Relaxed surfaces of HgMo3Se6 (C2/m)

Miller indices refer to the conventional cell with roughly a = 17.1 Å, b = 3.3 Å, c = 15.9 Å, beta = 90.0°. A slab's termination, or an adsorbate's site, needn't be the most stable one. Unless it was free, the lattice is the bulk crystal's, which may come from another functional.

A (001) slab (2 Hg, 6 Mo and 12 Se atoms), relaxed in r2SCAN+rVV10:
20
Lattice="3.3024 0 0 1.6512 8.5891 0 0 0 27.2549" pbc="T T F"
Se 1.65 1.031 7.277
Se 3.302 3.888 7.279
Se 1.65 6.75 7.266
Mo 3.301 1.98 8.938
Mo 1.651 4.848 8.933
Mo 3.302 7.706 8.922
Se 1.65 1.017 10.594
Se 3.302 3.892 10.59
Se 1.65 6.76 10.585
Hg 1.651 2.805 13.634
Hg 3.302 5.784 13.621
Se 3.303 1.829 16.67
Se 1.652 4.698 16.665
Se 3.304 7.572 16.661
Mo 1.652 0.883 18.333
Mo 3.303 3.741 18.322
Mo 1.652 6.61 18.316
Se 3.303 1.839 19.989
Se 1.652 4.701 19.976
Se 3.304 7.558 19.978

A (001) slab (4 Hg, 12 Mo and 24 Se atoms), relaxed in r2SCAN+rVV10:
40
Lattice="3.3024 0 0 0 17.1782 0 0 0 30.4786" pbc="T T F"
Hg 0 11.384 7.295
Hg 1.651 14.371 7.27
Se 0 1.855 10.305
Se 1.651 4.718 10.308
Se 0 7.579 10.308
Se 1.651 10.433 10.311
Se 0 13.302 10.301
Se 1.651 16.174 10.301
Mo 1.651 0.901 11.964
Mo 0 3.762 11.964
Mo 1.651 6.625 11.965
Mo 0 9.485 11.97
Mo 1.651 12.347 11.96
Mo 0 15.215 11.956
Se 0 1.853 13.623
Se 1.651 4.715 13.622
Se 0 7.576 13.626
Se 1.651 10.444 13.627
Se 0 13.306 13.615
Se 1.651 16.166 13.618
Se 1.651 0.902 16.861
Se 0 3.761 16.863
Se 1.651 6.624 16.852
Se 0 9.491 16.853
Se 1.651 12.353 16.856
Se 0 15.215 16.856
Mo 0 1.853 18.523
Mo 1.651 4.72 18.519
Mo 0 7.583 18.508
Mo 1.651 10.443 18.513
Mo 0 13.306 18.515
Mo 1.651 16.167 18.515
Se 1.651 0.894 20.177
Se 0 3.766 20.178
Se 1.651 6.635 20.167
Se 0 9.488 20.171
Se 1.651 12.35 20.171
Se 0 15.212 20.173
Hg 1.651 2.697 23.209
Hg 0 5.684 23.184
